Relaxed structures: Ba3Ni on amorphous Al2O3

The learned potential PET-MAD made the oxide and the electrode by melting and quenching. DFT then relaxed the atoms toward forces of 0.1 eV/Å.

A periodic stack of oxide and electrode (Al58Ba18Ni6O87), relaxed in r2SCAN:
169
Lattice="10.5 0 0 0 10.5 0 0 0 27.1337" pbc="T T T"
O 9.186 5.812 0.116
O 0.904 6.831 0.226
Al 1.63 3.001 0.286
O 6.535 6.734 0.333
Al 4.812 1.344 0.444
O 3.405 2.475 0.438
Al 8.408 10.176 0.437
O 8.92 8.372 0.58
O 0.208 3.967 0.891
Al 5.199 5.789 1.045
O 2.136 9.764 0.955
O 0.744 1.49 1.165
O 3.561 6.24 1.383
Al 7.459 7.812 1.369
O 6.898 9.432 1.446
Al 0.022 5.661 1.461
Al 9.296 2.398 1.711
O 8.604 0.706 1.894
O 5.811 1.39 1.897
O 7.909 3.466 2.325
O 5.877 5.051 2.449
O 1.208 6.209 2.724
Al 2.224 9.52 2.739
Al 6.933 0.095 2.756
Al 0.794 1.04 2.849
O 9.43 5.577 2.941
Al 6.488 2.62 3.001
Al 7.704 5.181 3.005
Al 2.892 6.532 3
O 7.384 7.071 2.958
O 2.513 0.758 3.325
O 10.336 2.411 3.341
O 3.082 8.2 3.339
O 0.502 9.836 3.302
O 3.38 5.134 3.975
O 7.194 1.348 4.053
O 5.216 3.178 4.058
Al 5.204 4.974 4.148
Al 0.115 6.234 4.109
O 6.128 9.441 4.056
Al 6.616 7.751 4.387
O 7.139 4.802 4.66
O 5.245 6.678 4.803
Al 0.143 3.151 4.926
Al 2.624 1.075 5.084
O 0.055 7.674 5.058
Al 0.163 9.446 5.068
O 0.654 4.865 5.152
O 1.834 2.667 5.313
O 4.372 0.993 5.509
Al 2.599 4.536 5.503
O 9.166 10.329 5.52
Al 7.996 1.251 5.649
Al 5.403 10.02 5.607
Al 5.117 2.601 5.714
O 9.114 2.82 5.759
O 1.725 10.184 5.752
O 7.486 7.858 5.904
Al 7.812 4.038 6.135
O 4.073 3.839 6.309
Al 4.286 7.033 6.309
O 4.241 8.83 6.257
O 6.728 2.623 6.452
O 2.785 6.091 6.471
O 6.859 10.481 6.563
Al 8.264 9.249 6.932
O 8.145 5.36 7.205
Al 2.705 9.457 7.245
Al 7.142 6.8 7.351
Ba 0.279 6.517 7.503
O 5.411 6.549 7.594
O 7.699 8.109 8.406
Ba 3.947 4.709 8.785
Ba 6.046 1.049 9.016
Ba 1.944 0.602 9.891
Ba 9.32 9.014 10.332
Ba 5.618 7.945 10.437
Ni 6.675 0.027 11.787
Ni 4.41 0.479 12.045
Ba 6.939 2.834 12.261
Ni 7.704 8.701 12.678
Ba 2.346 2.958 12.854
Ba 2.492 8.473 13.25
Ni 5.393 9.207 13.288
Ba 9.263 6.191 14.121
Ba 9.198 0.058 14.411
Ni 7.034 8.232 14.768
Ba 5.111 5.787 14.871
Ba 4.919 0.708 15.254
Ni 4.863 8.421 15.527
Ba 7.668 8.157 17.644
Ba 1.506 3.743 17.736
Ba 7.515 2.761 17.884
Ba 2.816 8.3 17.901
O 1.948 5.961 19.433
O 4.854 4.559 19.831
O 7.929 4.253 19.912
O 9.744 7.556 19.857
O 6.138 1.869 20.182
O 6.899 6.867 20.182
Al 6.564 5.199 20.315
Al 3.508 5.749 20.287
O 4.209 7.359 20.345
O 7.258 9.196 20.409
Al 0.555 6.528 20.459
Al 9.477 3.695 20.64
Al 8.315 7.766 20.815
Al 6.747 0.357 20.878
Al 5.235 3.133 20.932
Al 5.626 8.247 20.93
Ba 0.176 0.255 21.035
O 10.381 5.145 21.346
O 5.168 10.04 21.408
O 8.109 0.833 21.85
O 1.172 7.488 21.823
O 2.947 5.108 21.92
O 4.071 2.374 22.033
O 6.033 4.552 21.977
Al 4.156 0.536 22.445
O 9.181 3.387 22.464
O 6.021 7.53 22.522
O 8.696 7.614 22.551
O 2.47 0.269 22.667
Al 3.008 3.568 22.922
Al 2.37 6.583 22.912
Al 8.411 1.957 23.118
Al 10.477 4.545 23.12
Al 5.728 5.855 23.126
O 1.325 3.237 23.267
Al 10.351 7.572 23.304
O 0.236 9.363 23.495
O 2.877 8.175 23.682
O 0.817 6.055 23.759
Al 7.276 7.935 23.807
O 4.139 6.061 23.902
Al 1.939 9.652 23.86
O 5.072 0.567 24.033
O 9.733 1.201 24.094
O 7.145 2.313 24.295
O 7.718 9.608 24.304
Al 5.385 2.254 24.397
O 3.967 3.331 24.449
O 6.94 6.196 24.428
Al 0.399 2.448 24.597
Al 4.189 7.607 24.713
Al 9.45 9.907 24.691
O 10.048 3.969 24.927
O 9.57 7.85 24.996
O 5.689 8.418 24.971
Al 6.123 10.095 25.285
O 2.037 9.98 25.591
O 1.29 1.965 25.984
Al 7.401 2.328 26.148
Al 6.686 5.606 26.055
O 5.504 2.396 26.243
Al 3.968 3.664 26.247
O 7.542 4.143 26.171
O 3.388 7.619 26.296
O 7.241 0.506 26.408
O 9.892 10.272 26.415
Al 9.311 4.163 26.533
O 2.419 4.538 26.59
O 5.044 5.028 26.589
Al 9.858 7.351 26.624
O 4.661 10.299 26.721
Al 3.205 9.331 26.767
Al 1.006 0.36 26.866
Al 2.517 6.248 27.048
O 8.941 2.462 27.067

A periodic stack of oxide and electrode (Al58Ba18Ni6O87), relaxed in r2SCAN:
169
Lattice="10.5 0 0 0 10.5 0 0 0 26.3038" pbc="T T T"
O 10.014 1.256 0.025
Al 5.534 2.918 0.031
O 7.709 5.43 0.069
O 7.283 2.934 0.414
O 2.225 10.199 0.551
O 2.443 2.196 0.654
O 6.794 7.931 0.712
Al 8.378 1.592 0.853
Al 2.119 8.183 0.95
Al 0.345 10.288 0.975
O 3.995 8.264 1.219
O 0.109 3.495 1.312
O 5.204 3.943 1.403
Al 6.95 4.585 1.461
Al 1.328 4.994 1.482
O 0.539 8.679 1.806
O 2.03 6.69 1.954
Al 2.465 1.186 2.077
O 10.302 5.651 2.317
O 8.681 0.973 2.404
O 0.849 0.768 2.529
Al 7.162 7.614 2.466
O 2.607 4.481 2.628
O 6.602 5.97 2.582
Al 9.619 4.047 2.655
Al 4.153 3.726 2.806
O 7.877 3.94 2.8
Al 10.488 7.339 2.854
Al 4.293 8.479 2.976
O 3.691 1.978 3.18
O 8.739 7.709 3.33
O 6.03 8.738 3.289
Al 9.938 1.181 3.581
Al 2.455 6.017 3.663
O 3.628 9.87 3.924
O 10.004 2.956 4.006
O 3.901 7.062 4.021
O 5.066 4.341 4.209
Al 6.932 4.892 4.197
O 1.048 7.026 4.287
Al 4.218 1.165 4.679
O 8.822 5.423 4.857
Al 6.19 9.481 4.916
O 9.838 0.241 5.003
O 5.95 0.719 4.974
O 2.438 4.821 5.059
O 6.656 6.507 5.136
Al 8.363 7.181 5.089
O 7.412 3.395 5.424
Al 9.162 3.754 5.368
Al 4.983 6.896 5.503
O 7.633 8.907 5.624
Al 3.231 9.433 5.688
Al 3.999 4.256 5.819
O 4.891 8.67 5.92
Al 0.912 7.325 6.019
O 3.183 0.662 6.053
Al 6.469 2.088 6.113
O 4.723 2.583 6.061
O 9.737 7.88 6.129
Al 9.177 9.638 6.102
Al 1.376 4.415 6.437
O 1.996 8.591 6.501
O 10.312 3.693 6.638
O 4.469 5.725 6.652
O 1.122 6.006 7.143
O 2.719 3.536 7.173
Al 3.425 1.877 7.457
O 7.073 1.597 7.657
O 9.081 10.182 7.753
Al 8.571 1.195 8.588
Ba 9.391 5.353 8.566
Ba 6.805 8.809 8.918
Ba 0.775 9.318 8.96
Ba 3.158 5.792 9.091
Ba 5.778 2.566 10.121
Ba 1.24 2.316 10.578
Ni 0.337 6.719 10.564
Ni 8.985 7.92 10.787
Ni 1.378 4.967 11.534
Ni 3.065 3.557 12.325
Ba 8.875 5.229 12.617
Ba 8.588 10.343 12.6
Ba 1.333 7.794 12.969
Ba 4.345 0.306 13.235
Ni 1.491 4.863 13.811
Ba 4.573 5.453 13.79
Ba 1.334 2.328 14.992
Ni 2.053 6.128 15.634
Ba 9.932 5.305 16.578
Ba 1.664 9.064 16.769
Ba 6.739 2.177 16.887
Ba 6.303 8.433 17.321
Ba 3.286 4.745 18.006
Al 2.782 1.38 18.358
Al 10.131 2.385 18.353
O 7.204 0.34 18.778
O 4.604 1.638 18.794
O 2.006 10.364 18.98
O 8.044 8.344 19.319
O 9.924 0.898 19.432
O 0.15 3.738 19.438
Al 5.643 0.423 19.562
O 4.892 9.392 19.587
Al 8.56 10.109 19.762
O 2.597 2.354 19.994
O 4.926 4.146 20.052
Al 0.792 0.012 20.202
O 5.542 7.045 20.428
Al 4.341 2.542 20.496
Ba 0.303 6.672 20.499
Al 7.346 7.334 20.528
Al 1.351 3.411 20.631
O 10.101 9.283 20.745
Al 5.709 5.357 20.939
O 7.481 5.544 20.912
Al 4.402 8.374 20.886
O 2.238 4.909 20.97
O 5.59 1.348 21.099
O 2.69 8.127 21.242
O 7.983 10.488 21.457
O 7.869 2.899 21.822
O 1.513 0.183 21.884
Al 7.128 1.397 22.045
O 7.942 7.922 22.05
Al 8.253 4.51 22.168
O 0.88 2.873 22.291
O 3.93 3.032 22.284
Al 3.319 4.715 22.328
O 9.876 5.127 22.424
Al 9.174 9.403 22.42
O 5.223 8.887 22.496
Al 1.739 8.97 22.463
O 4.938 5.477 22.588
Al 0.869 1.307 23.129
O 0.169 8.332 23.097
Al 0.57 4.279 23.348
Al 6.79 8.377 23.301
O 9.842 0.477 23.433
Al 4.792 2.261 23.591
O 2.168 5.141 23.635
O 6.319 1.275 23.696
Al 4.171 9.619 23.736
O 7.489 4.815 23.789
O 2.632 8.98 23.917
O 3.806 0.835 24.035
O 8.059 9.357 24.035
Al 5.741 5.391 24.233
O 6.538 7.098 24.535
O 1.544 1.804 24.7
O 5.136 3.651 24.743
O 10.174 3.827 24.834
Al 0.195 7.906 24.845
Al 9.137 0.017 25.01
Al 8.797 4.927 25.007
O 9.39 6.693 25.078
O 5.281 9.305 25.108
Al 2.618 5.854 25.242
Al 6.141 0.364 25.283
O 4.367 6.297 25.369
Al 2.921 1.035 25.663
O 1.666 7.323 25.689
Al 7.829 7.149 25.812
O 10.202 9.322 25.779
O 7.689 0.393 26.036
Al 0.82 2.856 26.092
O 4.91 1.294 26.212
O 1.848 4.605 26.162
Al 5.134 7.806 26.153

A periodic stack of oxide and electrode (Al58Ba18Ni6O87), relaxed in r2SCAN:
169
Lattice="10.5 0 0 0 10.5 0 0 0 27.3709" pbc="T T T"
O 2.022 9.328 0.06
O 8.503 8.456 0.484
O 6.157 0.256 0.617
O 0.728 1.202 0.636
O 5.798 7.537 0.783
Al 6.733 9.032 0.754
O 8.367 2.163 0.87
Al 6.54 5.987 0.984
Al 9.499 7.211 1.203
Al 2.377 1.406 1.356
Al 3.505 6.205 1.478
O 5.012 5.106 1.598
Al 9.928 1.917 1.676
Al 1.938 8.843 1.738
Al 7.195 1.059 1.977
O 8.04 6.375 2.002
O 0.499 7.793 2.065
O 3.129 2.78 2.157
O 6.071 2.314 2.489
Al 4.81 3.458 2.497
O 2.279 5.332 2.522
O 3.189 7.76 2.493
O 2.181 10.474 2.488
O 6.993 9.649 2.553
O 0.356 3.063 2.715
O 8.967 0.956 2.85
Al 1.134 6.495 3.208
Al 2.302 3.63 3.511
O 10.119 5.708 3.507
Al 8.408 6.038 3.655
O 4.124 4.061 4.045
Al 10.127 3.939 4.131
Al 6.716 8.877 4.08
Al 2.072 0.278 4.237
Al 3.506 7.804 4.334
O 8.22 4.423 4.368
O 5.344 7.81 4.428
O 8.004 7.543 4.52
Al 9.294 0.946 4.567
O 2.643 1.888 4.606
O 1.658 7.385 4.634
O 1.291 4.343 4.872
O 3.188 9.538 4.898
O 0.421 10.481 4.909
O 9.947 2.495 5.168
O 6.424 10.006 5.429
Al 4.379 4.785 5.594
O 3.796 6.468 5.694
Al 3.797 2.094 5.964
O 5.546 2.201 5.993
Al 7.017 1.172 6.056
Al 7.641 4.453 6.068
O 6.018 5.291 6.086
Al 5.442 7.11 6.144
Al 1.098 7.409 6.31
Al 8.468 7.352 6.252
O 9.962 8.243 6.473
O 3.322 3.757 6.625
Al 1.606 4.398 6.631
Al 0.205 9.886 6.585
O 8.732 5.705 6.662
Al 3.303 9.686 6.677
Al 9.736 2.352 6.926
O 8.035 2.986 7.016
O 6.942 7.817 6.968
O 3.319 0.848 7.12
O 1.726 8.959 7.069
Al 6.23 9.429 7.126
O 4.623 8.625 7.16
O 1.389 6.028 7.296
O 10.201 0.73 7.561
O 0.509 3.393 7.566
O 6.911 0.38 7.767
Ba 5.85 2.499 9.017
Ba 9.528 5.074 9.194
Ba 1.89 1.779 9.362
Ba 2.859 7.211 9.44
Ba 8.823 10.42 9.843
Ni 8.04 2.661 11.274
Ni 10.227 2.182 11.711
Ni 9.381 4.408 12.023
Ni 4.043 2.021 12.105
Ba 5.544 9.728 12.131
Ba 6.052 4.965 12.196
Ni 6.276 1.968 12.519
Ni 8.405 0.785 12.673
Ba 1.842 4.236 12.703
Ba 1.337 0.006 13.07
Ba 9.516 7.156 13.15
Ba 8.789 2.998 14.538
Ba 4.396 2.161 15.079
Ba 3.81 7.24 15.256
Ba 7.815 9.678 15.713
Ba 0.903 2.561 18.484
Ba 0.53 7.423 18.588
Al 9.13 10.428 18.96
Ba 4.318 10.357 19.21
O 9.255 1.639 19.408
Ba 5.119 4.977 19.354
O 2.08 0.998 20.287
O 4.188 2.599 20.27
O 2.142 8.753 20.286
O 6.925 3.266 20.407
O 10.076 9.593 20.414
O 9.479 6.836 20.573
Al 8.437 2.419 20.767
O 3.159 6.035 20.827
O 4.915 8.238 20.778
O 5.95 0.617 20.892
O 6.845 6.147 20.904
Al 1.22 10.13 20.913
Al 3.274 7.741 21.122
Al 5.681 2.323 21.158
O 9.33 3.954 21.192
Al 8.457 5.529 21.208
Al 2.771 2.373 21.342
Al 9.405 8.333 21.497
Al 6.344 7.68 21.564
O 7.705 8.851 21.806
Al 0.47 3.558 21.886
Al 7.061 0.052 22.114
O 8.284 1.258 22.057
Al 2.777 4.931 22.158
O 0.981 5.22 22.48
O 1.026 10.202 22.684
O 3.077 1.345 22.934
O 5.495 2.649 22.922
O 2.967 7.988 22.874
O 8.598 5.929 22.962
O 10.449 7.893 22.957
O 5.969 7.386 23.343
Al 10.327 6.175 23.403
O 5.863 10.364 23.436
O 0.44 2.68 23.505
O 3.865 5.431 23.587
Al 1.482 1.091 23.708
Al 1.433 8.667 23.681
Al 4.223 7.14 23.84
Al 4.642 1.35 23.872
Al 5.011 4.046 24
Al 7.247 6.305 24.076
O 6.384 4.924 24.543
O 3.992 2.897 24.902
O 10.424 5.304 24.945
Al 5.584 9.474 24.963
O 1.976 9.756 25.005
Al 0.222 3.417 25.142
O 1.618 7.257 25.092
O 4.309 8.183 25.278
O 8.336 6.952 25.378
O 4.711 0.425 25.458
O 1.317 1.629 25.486
O 9.934 9.724 25.893
O 9.167 3.549 26.009
O 6.925 9.185 26.009
Al 2.729 2.675 26.05
Al 2.694 8.298 26.099
Al 8.589 8.664 26.078
O 1.659 4.085 26.179
Al 9.001 5.425 26.202
Al 1.296 5.906 26.282
Al 0.914 10.493 26.396
O 6.171 2.63 26.553
Al 5.209 1.281 26.911
Al 7.701 3.203 26.979
O 3.443 1.653 27.326
O 7.549 5 27.261
O 10.235 6.168 27.319
O 2.694 6.649 27.299

A periodic stack of oxide and electrode (Al58Ba18Ni6O87), relaxed in r2SCAN:
169
Lattice="10.5 0 0 0 10.5 0 0 0 26.4415" pbc="T T T"
O 8.26 0.513 0.089
Al 5.073 5.219 0.219
O 5.498 3.407 0.306
Al 7.829 7.149 0.395
O 6.033 6.665 0.482
O 4.513 0.937 0.949
O 3.414 5.152 0.866
O 3.749 8.617 1.018
O 1.164 6.471 1.122
Al 2.948 10.321 1.135
Al 0.705 2.208 1.27
Al 7.002 3.253 1.28
O 7.184 8.728 1.308
Al 2.282 7.761 1.629
Al 5.464 8.213 1.56
Al 8.551 0.724 1.769
O 2.112 1.253 1.845
O 1.44 3.628 1.854
O 8.65 6.907 2.039
O 7.024 1.644 2.186
O 1.569 9.264 2.199
O 9.8 1.899 2.343
Al 2.097 5.233 2.299
O 6.77 4.525 2.382
Al 5.376 0.993 2.475
O 9.366 9.854 2.459
Al 8.304 8.514 2.725
O 5.31 9.775 2.789
Al 2.655 2.562 3.006
O 2.863 6.813 2.982
O 5.547 7.156 3.048
Al 9.601 6.262 3.377
O 3.157 4.21 3.475
O 4.332 1.872 3.622
Al 6.572 5.721 3.578
Al 0.406 9.304 3.623
O 0.586 5.425 3.737
Al 10.246 1.729 4.047
O 9.803 7.916 4.055
Al 4.123 6.928 4.194
O 1.453 2.128 4.295
O 7.42 8.675 4.276
O 8.136 5.995 4.424
Al 5.852 9.379 4.393
O 10.23 0.096 4.726
O 5.285 5.527 4.831
Al 3.88 4.505 5.022
O 1.645 8.914 4.996
O 6.128 0.5 5.077
O 9.001 2.42 5.117
O 4.478 8.497 5.148
Al 1.206 5.456 5.411
Al 8.28 7.565 5.44
Al 4.76 1.741 5.467
O 2.946 5.946 5.507
Al 7.501 1.504 5.767
Al 3.116 9.464 5.833
O 3.308 0.697 5.984
Al 1.998 2.231 6.008
O 3.602 3.102 5.998
O 0.924 3.887 6.192
O 6.248 2.642 6.256
Al 10.03 0.115 6.511
O 0.415 6.591 6.463
Al 9.917 3.027 6.605
Al 1.096 8.162 6.55
O 8.389 0.553 6.92
O 0.517 1.573 6.889
O 2.695 8.537 7.294
O 0.075 9.263 7.438
O 8.662 3.707 7.551
Ba 4.77 6.87 7.695
Al 6.851 3.521 7.88
Ba 9.196 6.156 8.378
Ba 7.661 0.037 9.346
Ba 1.757 9.574 9.57
Ba 4.284 2.915 10.112
Ba 7.046 5.492 11.959
Ba 0.919 5.331 12.212
Ba 9.205 8.616 13.344
Ba 4.867 8.917 13.264
Ba 1.488 1.389 13.421
Ba 7.909 2.123 14.011
Ni 8.974 5.484 14.413
Ni 7.039 6.938 14.571
Ni 0.293 3.929 14.67
Ba 4.197 4.691 14.69
Ni 6.979 4.726 15.379
Ni 6.784 9.079 15.478
Ni 9.006 3.957 16.302
Ba 0.655 6.471 16.305
Ba 1.105 2.452 17.267
Ba 3.898 9.784 17.412
Ba 8.895 9.871 17.539
Ba 6.37 2.541 17.688
Ba 6.816 6.703 17.656
O 9.597 6.314 18.345
Al 9.102 4.573 18.586
O 10.397 0.784 19.263
O 2.79 0.223 19.658
O 7.681 4.865 19.749
Al 10.194 7.215 19.737
O 1.112 8.427 19.734
Al 3.751 1.872 19.767
O 10.286 3.565 19.764
O 7.807 2.253 19.949
O 8.899 8.514 19.852
Al 1.112 10.191 19.883
O 1.314 6.03 20.001
O 5.187 3.402 20.136
Al 9.488 1.989 20.166
O 2.615 3.391 20.375
O 6.43 7.403 20.53
Al 1.144 4.371 20.565
Al 6.839 3.488 20.843
Al 2.263 7.32 20.805
Al 3.99 4.319 21.044
O 3.672 8.519 21.026
O 3.761 6.063 21.05
O 9.519 6.214 21.096
Al 7.692 8.652 21.104
Al 7.704 6.069 21.162
Al 4.934 7.328 21.505
O 4.083 1.208 21.588
Al 3.183 10.176 21.582
O 1.367 10.464 21.623
O 7.162 10.128 21.712
O 9.504 1.428 21.886
O 6.657 4.92 22.012
O 6.643 2.325 22.347
O 0.934 4.651 22.287
O 1.284 7.565 22.405
Al 7.811 1.009 22.479
Al 0.057 6.241 22.514
O 7.971 7.502 22.469
O 4.407 3.857 22.722
Al 0.453 0.916 22.759
Al 4.947 2.158 22.798
O 5.416 6.968 23.189
O 3.189 9.556 23.374
Al 5.486 5.133 23.532
O 1.216 2.277 23.618
Al 0.404 3.932 23.837
Al 1.532 8.77 23.841
O 9.792 5.611 23.92
Al 7.091 7.207 23.941
O 0.684 10.354 24.132
O 8.104 0.693 24.198
O 9.318 3.228 24.289
O 4.695 1.455 24.417
O 7.016 5.465 24.548
Al 4.181 10.197 24.695
O 4.369 5.029 25.002
Al 1.577 1.286 25.112
Al 8.574 4.715 25.065
O 1.115 7.724 25.141
O 1.216 4.8 25.247
O 7.846 8.156 25.243
O 5.703 9.632 25.21
Al 8.9 1.876 25.44
Al 7.411 9.92 25.37
O 2.743 0.046 25.783
O 2.794 2.68 25.805
Al 2.824 4.451 25.767
Al 0.388 6.335 25.889
O 0.161 1.719 26.134
Al 4.443 2.128 26.083
O 9.125 5.97 26.248
O 8.166 3.285 26.405

A periodic stack of oxide and electrode (Al58Ba18Ni6O87), relaxed in r2SCAN:
169
Lattice="10.5 0 0 0 10.5 0 0 0 25.8595" pbc="T T T"
O 7.514 8.277 0.033
Al 9.92 3.188 0.343
O 6.897 5.689 0.634
O 1.867 5.799 0.57
Al 0.221 6.209 0.685
O 9.074 1.744 1.11
O 1.22 3.053 1.086
O 4.395 1.463 1.221
O 4.031 4.371 1.225
O 9.829 4.772 1.319
Al 7.284 1.606 1.388
O 6.515 3.256 1.364
O 2.691 9.4 1.367
O 6.608 10.462 1.503
Al 9.893 0.202 1.552
Al 4.844 10.143 1.621
Al 7.247 8.812 1.755
O 0.259 7.598 1.856
Al 4.88 3.023 1.994
Al 2.76 5.341 1.968
O 5.431 8.404 1.992
O 0.869 0.825 2.229
Al 6.935 5.756 2.423
Al 1.849 8.164 2.368
O 8.918 9.47 2.426
O 3.057 6.96 2.729
O 7.78 7.303 2.66
Al 1.301 2.681 2.818
Al 2.363 0.18 2.97
Al 9.534 4.554 3.05
Al 9.433 7.777 3.144
O 7.424 1.696 3.241
O 7.819 4.486 3.3
Al 4.688 7.438 3.284
O 4.133 10.423 3.266
O 2.099 4.427 3.361
O 5.46 5.855 3.398
O 10.286 3.093 3.689
O 5.223 3.204 3.699
O 9.926 6.068 3.733
O 1.569 9.26 3.756
O 2.34 1.724 3.902
Al 7.038 3.196 4.259
Al 7.904 0.719 4.632
Al 4.809 4.574 4.809
O 4.76 8.376 4.792
O 9.697 0.398 4.859
O 9.855 8.165 4.903
Al 4.807 10.168 4.888
Al 2.263 4.952 5.146
Al 0.404 9.557 5.129
Al 10.007 2.154 5.203
O 6.431 0.135 5.335
O 3.734 5.974 5.331
O 8.239 2.37 5.47
Al 9.962 6.442 5.456
Al 2.584 1.99 5.644
O 3.348 3.592 5.667
O 6.306 4.204 5.685
O 3.7 0.571 6.045
O 0.921 5.622 5.987
O 0.906 2.32 6.222
Al 4.5 7.336 6.235
O 8.683 5.79 6.403
O 1.295 9.83 6.564
O 5.982 6.726 6.902
Al 7.061 5.3 6.984
O 3.691 8.387 7.346
Ba 5.963 1.961 7.516
Al 2.879 9.988 7.458
Ba 10.2 4.541 8.12
Ba 10.48 0.463 8.568
Ba 6.769 7.997 8.974
Ni 2.406 0.272 9.777
Ba 2.59 7.677 9.773
Ba 2.601 3.702 10.958
Ba 7.132 4.076 11.127
Ba 4.617 0.25 11.688
Ni 1.668 1.471 11.784
Ni 1.796 9.707 11.973
Ba 9.448 10.441 12.326
Ba 10.429 6.946 12.959
Ni 1.404 0.584 13.956
Ba 9.715 3.026 14.534
Ba 3.258 8.631 14.811
Ba 3.079 2.774 14.934
Ni 0.408 9.499 15.357
Ni 0.828 1.203 16.191
Ba 6.462 5.603 16.382
Ba 8.357 10.424 16.71
Ba 10.438 6.186 17.177
Al 0.647 2.851 17.9
O 1.85 4.15 18.281
Al 5.309 8.468 18.384
Ba 1.58 9.441 18.4
Al 8.235 3.468 18.519
O 8.034 1.696 19.112
Ba 4.135 2.654 19.063
O 6.596 4.158 19.106
O 6.855 9.514 19.071
O 6.375 6.998 19.244
O 10.024 3.127 19.364
O 1.359 6.813 19.389
Al 2.253 5.318 19.512
O 9.405 8.04 19.466
O 4.032 8.683 19.57
Al 7.703 8.091 19.763
O 3.997 5.268 19.944
O 0.367 0.525 20.041
Al 7.021 0.541 19.984
Al 5.796 5.46 19.955
Al 9.512 1.585 20.324
O 9.549 5.465 20.416
Al 10.415 6.949 20.437
O 5.569 1.174 20.601
O 8.359 0.271 21.136
O 1.733 4.622 21.117
O 2.832 1.339 21.184
Al 10.432 4.178 21.202
Al 3.512 8.493 21.194
O 1.826 9.051 21.332
Al 1.44 0.358 21.381
O 7.502 8.191 21.547
O 6.221 5.524 21.735
O 9.927 2.551 21.781
Al 4.387 1.061 21.867
O 4.44 3.563 21.979
Al 3.302 4.976 21.961
O 3.59 6.936 22.059
O 4.309 9.719 22.23
O 0.151 7.153 22.252
Al 8.267 9.606 22.418
Al 6.668 7.018 22.54
Al 5.963 3.967 22.708
O 7.333 2.886 22.834
Al 0.906 8.672 22.879
O 0.758 -0.001 22.975
O 9.871 4.658 22.98
Al 9.175 3.031 23.398
O 5.126 1.216 23.49
Al 9.539 6.282 23.459
O 9.449 8.871 23.484
O 6.978 10.085 23.489
O 5.54 7.853 23.693
Al 5.287 9.679 23.684
Al 7.129 1.357 23.789
O 3.116 5.258 23.762
O 7.733 6.507 23.832
O 8.908 1.224 23.872
Al 3.614 7.001 23.897
O 2.313 8.359 24.212
Al 0.016 0.685 24.43
O 5.721 4.313 24.476
O 0.318 2.541 24.692
O 3.519 2.869 25.029
O 8.585 3.692 25.111
O 9.997 6.932 25.115
O 1.828 0.627 25.224
Al 4.753 1.538 25.247
Al 4.044 4.689 25.202
Al 9.123 8.528 25.178
Al 6.387 6.93 25.264
O 4.454 10.058 25.323
O 6.561 1.709 25.43
O 4.565 6.501 25.391
Al 2.68 9.633 25.444
Al 1.922 2.362 25.481
Al 6.988 4.059 25.703
O 10.017 9.958 25.779
